Trigonal Fe3NiSi4 from first principles

The starting structure is a guess, made by putting other elements into another crystal's structure, and relaxing or resizing it with learned potentials.

We optimised the atoms and lattice with plane-wave PBEsol in VASP, keeping the symmetry. For comparison we relaxed it with the machine-learned potential SevenNet-l3i5.

Computing times, on virtual CPUs of a shared Intel Xeon server
Method | k-points | One run
PBEsol (VASP) | 9×9×9 | not given
SevenNet-l3i5 | n/a | under 1 s on 1 CPU
PBEsol+DMFT (w2dynamics) | 10×10×10 | 8.8 min on 8 CPUs
One run is the wall time to compute the 8-atom cell from scratch, at fixed geometry with those k-points, plus any analysis of its bands, orbitals and charges, which differs between methods. DMFT's k-points and times are for primitive cells, which can have fewer atoms, and one run covers its bands and all the iterations of its loop.

The anisotropy is the energy with the spins across an axis, as a mean over such directions, less that with them along it. Here that axis is the crystal's main axis of symmetry. It is the spin-orbit part alone, with no dipolar or shape energy, for a perfectly ordered crystal at 0 K, from the magnetic force theorem on a finer k-mesh than the one listed (in the first method, 15×15×15). In tests on 17 metals, PBEsol gave the measured sign for 16, but came within a factor of two for only 10. Bulk Fe3NiSi4 was computed with parallel spins. At its relaxed geometry under PBEsol, the lower of two antiparallel starts ends about 25 meV per magnetic atom higher, and no other order was tried.

{"space_group": "R3 (No. 146, hexagonal axes)", "abc_angstrom": [6.228, 6.228, 7.713], "angles": [90, 90, 120], "sites": [["Si", "3a", 0, 0, 0.2201], ["Si", "9b", 0.4347, 0.0613, 0.1033], ["Fe", "9b", 0.4034, 0.3136, 0.333], ["Ni", "3a", 0, 0, 0.523]]}

Method | Formation energy (eV/atom) | Spin moment per atom (μB) | Volume per atom (Å³) | Magnetocrystalline anisotropy (positive for an easy axis), in meV/atom
PBEsol | −0.639 | 0.25 | 10.80 | −0.014
SevenNet-l3i5 | −0.566 | n/a | 11.09 | n/a

It has no band gap in PBEsol, and the states at the Fermi level are mainly Fe d. GAM in the program VASP disagrees on the formation energy, giving −0.883 eV/atom. Dynamical mean-field theory (PBEsol+DMFT in w2dynamics; U = 6.6 eV and J = 0.82 eV on Fe d; U = 8.5 eV and J = 0.93 eV on Ni d) describes the paramagnet at 600 K. Such results depend on U and J. The paramagnet is a Fermi liquid. It has a mass enhancement of 1.5 and no large unscreened d moment.

At 0 K, SevenNet-l3i5 finds no imaginary vibration in a supercell of 64 atoms.